Relaxed structures from a DFT study of the gas-phase reaction MoOF4 + Si(NH2)(OSiH3)3 → Mo(OSi(OSiH3)3)(NH2)F4; second reactant: a molecular model of an amino group on oxide, surface modeled: silicon oxynitride

They can include metastable forms and fragments. Learned potentials proposed many of the starting structures.

A free molecule (4 F, 11 H, 1 Mo, 1 N, 4 O and 4 Si atoms, singlet), relaxed in ωB97X-D3(BJ):
25
pbc="F F F"
Mo -0.304 1.285 -2.045
F 1.001 2.367 -2.762
F -1.685 1.912 -3.106
F -1.421 -0.14 -1.494
F 0.152 0.122 -3.426
N -1.071 2.601 -0.891
H -1.851 3.179 -1.177
H -0.78 2.768 0.064
O 0.752 0.815 -0.652
Si 0.54 -0.034 0.776
O -0.822 0.514 1.435
Si -2.431 0.119 1.426
H -2.61 -1.287 1
H -3.153 1.045 0.524
H -2.924 0.297 2.813
O 0.501 -1.598 0.432
Si 0.156 -2.727 -0.73
H 0.608 -2.234 -2.049
H 0.908 -3.949 -0.356
H -1.296 -3.014 -0.732
O 1.786 0.316 1.725
Si 3.18 -0.431 2.2
H 4.072 0.607 2.764
H 3.823 -1.081 1.031
H 2.868 -1.451 3.23

The reactants' complex (4 F, 11 H, 1 Mo, 1 N, 4 O and 4 Si atoms, singlet), relaxed in ωB97X-D3(BJ):
25
pbc="F F F"
Mo -2.465 0.536 -1.347
F -2.601 2.179 -2.184
F -1.833 -1.058 -0.622
F -1.042 0.212 -2.625
F -3.799 -0.241 -2.317
O -3.201 1.004 0.061
N -0.656 1.502 -0.446
H -0.967 2.274 0.14
H -0.177 1.904 -1.25
Si 0.461 0.455 0.468
O 1.613 1.454 1.007
Si 3.141 1.278 1.607
H 3.221 0.034 2.413
H 4.107 1.206 0.483
H 3.435 2.457 2.453
O -0.365 -0.142 1.705
Si -1.163 -1.495 2.221
H -0.83 -1.665 3.657
H -2.622 -1.3 2.07
H -0.699 -2.678 1.46
O 1.082 -0.64 -0.507
Si 1.27 -1.602 -1.837
H 0.059 -2.41 -2.082
H 2.412 -2.5 -1.525
H 1.617 -0.762 -3.004
